Relaxed surfaces of Pt3InSn5 (C2/m)

Miller indices refer to the conventional cell with roughly a = 9.2 Å, b = 9.2 Å, c = 9.2 Å, beta = 90.0°. A slab's termination, or an adsorbate's site, needn't be the most stable one. Unless it was free, the lattice is the bulk crystal's, which may come from another functional.

A (10-1) slab (8 In, 24 Pt and 40 Sn atoms), relaxed in r2SCAN:
72
Lattice="9.1288 0 0 0 13.094 0 0 0 26.4579" pbc="T T F"
Sn 4.564 1.875 7.112
Sn 2.303 10.946 7.251
Sn 6.826 10.946 7.251
Sn 0 6.969 7.653
In 4.564 7.017 7.901
Pt 2.339 0.563 7.964
Pt 6.79 0.563 7.964
Sn 1.55 3.222 8.223
Sn 7.579 3.222 8.223
Pt 0 9.769 8.332
Pt 4.564 9.719 8.397
Sn 0 12.55 8.727
Pt 2.252 5.856 8.933
Pt 6.877 5.856 8.933
In 4.564 12.422 8.891
Sn 4.564 4.167 9.051
Sn 2.218 8.574 9.359
Sn 6.911 8.574 9.359
Sn 0 5.32 10.475
Sn 2.283 1.012 10.572
Sn 6.846 1.012 10.572
Pt 2.314 3.728 10.99
Pt 6.815 3.728 10.99
In 0 10.218 11.049
Sn 4.564 10.146 11.086
Sn 3.124 6.356 11.545
Sn 6.005 6.356 11.545
Pt 0 12.927 11.597
Pt 4.564 12.91 11.64
In 0 2.597 12.079
Sn 4.564 2.594 12.106
Pt 2.296 8.976 12.136
Pt 6.833 8.976 12.136
Sn 0 7.399 12.56
Sn 2.277 11.723 12.723
Sn 6.852 11.723 12.723
Sn 2.288 4.205 13.735
Sn 6.841 4.205 13.735
Sn 4.564 8.529 13.898
Pt 2.268 6.952 14.322
Pt 6.86 6.952 14.322
Sn 0 0.24 14.352
In 4.564 0.238 14.378
Pt 0 3.018 14.818
Pt 4.564 3.002 14.86
Sn 1.441 9.572 14.913
Sn 7.688 9.572 14.913
In 4.564 5.71 15.409
Sn 0 5.782 15.372
Pt 2.251 12.2 15.468
Pt 6.878 12.2 15.468
Sn 2.281 1.822 15.886
Sn 6.847 1.822 15.886
Sn 4.564 10.608 15.983
Sn 2.347 7.354 17.099
Sn 6.782 7.354 17.099
Sn 0 11.762 17.407
Pt 2.312 10.072 17.525
Pt 6.817 10.072 17.525
In 0 3.506 17.566
Sn 4.564 3.378 17.73
Pt 0 6.209 18.061
Pt 4.564 6.159 18.126
Sn 3.014 12.707 18.235
Sn 6.115 12.707 18.235
Pt 2.226 2.271 18.494
Pt 6.903 2.271 18.494
In 0 8.911 18.557
Sn 4.564 8.96 18.805
Sn 2.261 4.983 19.207
Sn 6.868 4.983 19.207
Sn 0 0.959 19.346

A (20-1) slab (6 In, 18 Pt and 30 Sn atoms), relaxed in r2SCAN:
54
Lattice="9.1288 0 0 -4.5644 10.439 0 0 0 26.705" pbc="T T F"
Sn 6.961 0.164 7.209
Sn 4.542 3.841 7.859
Sn 0.596 0.553 8.022
In -0.035 3.681 8.168
Sn 2.243 7.691 8.407
Sn -2.239 7.663 8.496
Pt 6.73 2.427 8.764
Pt 2.342 2.454 8.822
Pt 0.014 6.204 9.332
Pt 4.564 6.305 9.266
Sn 4.533 1.262 9.867
Sn 6.785 4.87 9.94
Pt -2.322 10.069 9.947
Sn 2.345 4.887 9.953
Pt 2.305 10.125 9.976
In 0.019 8.663 10.519
Sn 4.527 8.694 10.543
Sn 1.427 1.989 11.336
Sn 7.696 1.985 11.284
Sn -0.007 5.769 12.023
In 4.566 5.787 12.026
Sn 4.575 2.607 12.487
Sn -2.277 9.629 12.64
Pt 2.258 4.322 12.686
Pt 6.86 4.3 12.669
Sn 2.281 9.655 12.659
Pt 0 8.204 13.353
Pt 4.564 8.204 13.353
Pt 2.306 1.646 14.019
Pt 6.833 1.668 14.036
Sn -2.281 6.752 14.046
Sn 2.277 6.778 14.065
Sn -0.011 3.361 14.218
In -0.002 0.181 14.679
Sn 4.572 0.199 14.682
Sn 3.137 3.979 15.369
Sn 5.998 3.983 15.421
In -0.019 7.744 16.186
Sn 4.602 7.713 16.162
Pt -2.305 6.282 16.729
Sn 2.22 1.081 16.752
Sn 6.908 1.098 16.765
Sn 0.032 4.706 16.838
Pt 2.322 6.338 16.758
Pt 4.565 10.102 17.44
Pt -0.014 10.203 17.373
Pt 2.222 3.514 17.883
Pt 6.963 3.541 17.941
Sn 2.239 8.744 18.209
Sn -2.243 8.716 18.298
In 4.6 2.287 18.538
Sn 3.968 5.415 18.683
Sn 0.022 2.127 18.846
Sn -2.396 5.804 19.496

A (201) slab (6 In, 18 Pt and 30 Sn atoms), relaxed in r2SCAN:
54
Lattice="9.1288 0 0 4.5644 10.4732 0 0 0 26.6647" pbc="T T F"
Sn 11.506 10.322 7.179
In 9.136 6.621 7.937
Sn 4.551 6.651 7.962
Sn 5.102 9.906 8.088
Sn 6.871 2.729 8.41
Sn 2.27 2.758 8.488
Pt 11.449 8.028 8.739
Pt 6.806 7.961 8.804
Pt 9.141 4.149 9.325
Pt 4.579 4.186 9.257
Sn 9.101 9.14 9.795
Pt 2.325 0.342 9.916
Sn 11.42 5.579 9.938
Pt 6.789 0.283 9.967
Sn 6.859 5.541 9.953
In 9.096 1.653 10.508
Sn 4.585 1.797 10.535
Sn 5.994 8.432 11.316
Sn 12.273 8.453 11.273
Sn 9.135 4.629 12.005
In 4.556 4.683 12.003
Sn 9.146 7.898 12.48
Sn 2.301 0.782 12.613
Sn 6.83 0.761 12.642
Pt 6.871 6.091 12.697
Pt 11.371 6.122 12.671
Pt 4.564 2.211 13.332
Pt 9.129 2.211 13.332
Sn 2.298 3.662 14.023
Pt 6.822 8.805 13.968
Pt 11.451 8.774 13.994
Sn 6.828 3.64 14.052
Sn 4.548 6.998 14.185
In 9.137 10.212 14.662
Sn 4.559 10.267 14.66
Sn 7.699 6.463 15.349
Sn 10.549 6.442 15.392
Sn 4.544 2.625 16.13
In 9.162 2.769 16.157
Pt 2.34 4.139 16.698
Pt 6.804 4.08 16.748
Sn 11.402 9.316 16.727
Sn 6.834 9.355 16.712
Sn 4.592 5.755 16.87
Pt 9.116 0.273 17.339
Pt 4.55 0.236 17.407
Pt 6.887 6.934 17.861
Pt 11.373 6.867 17.926
Sn 6.858 1.664 18.176
Sn 2.258 1.694 18.255
Sn 8.591 4.989 18.577
Sn 9.143 8.244 18.703
In 4.557 8.275 18.727
Sn 2.187 4.573 19.485

A (021) slab (6 In, 18 Pt and 30 Sn atoms), relaxed in r2SCAN:
54
Lattice="9.1533 0 0 4.5376 10.4507 0 0 0 26.6301" pbc="T T F"
Sn 6.901 10.279 7.163
Sn 4.567 6.534 7.889
Sn 9.076 6.613 8.02
Sn 9.651 9.811 8.007
In 2.28 2.702 8.392
Sn 6.869 2.762 8.449
Pt 6.811 7.987 8.683
Pt 11.393 7.899 8.776
Pt 4.575 4.098 9.324
Pt 9.151 4.175 9.303
Sn 4.511 9.098 9.748
Pt 6.872 0.312 9.834
Sn 11.462 5.494 9.913
Pt 2.265 0.254 9.959
In 6.813 5.547 9.952
Sn 4.562 1.637 10.489
Sn 9.14 1.732 10.504
Sn 7.685 8.391 11.222
Sn 10.553 8.448 11.301
Sn 4.555 4.644 12.007
Sn 9.131 4.682 12.007
Sn 4.558 7.861 12.428
Sn 2.264 0.826 12.612
In 6.863 0.791 12.569
Pt 11.424 6.121 12.638
Pt 6.832 6.104 12.712
Pt 4.557 2.235 13.315
Pt 9.134 2.235 13.315
Pt 6.82 8.817 13.918
Sn 6.85 3.644 14.018
Pt 11.381 8.8 13.992
In 2.251 3.679 14.061
Sn 9.094 7.059 14.202
Sn 4.521 10.239 14.623
Sn 9.096 10.277 14.623
Sn 3.099 6.472 15.329
Sn 5.967 6.53 15.408
Sn 9.128 2.738 16.126
Sn 4.553 2.834 16.141
Pt 6.849 4.216 16.671
In 6.839 9.374 16.678
Sn 11.343 9.427 16.717
Pt 2.242 4.158 16.796
Sn 9.141 5.823 16.883
Pt 9.117 0.295 17.327
Pt 4.539 0.372 17.306
Pt 6.841 6.934 17.947
Pt 11.412 7.022 17.854
Sn 2.246 1.708 18.181
In 6.834 1.768 18.238
Sn 4.001 5.11 18.623
Sn 4.576 8.308 18.61
Sn 9.084 8.387 18.741
Sn 6.751 4.642 19.467
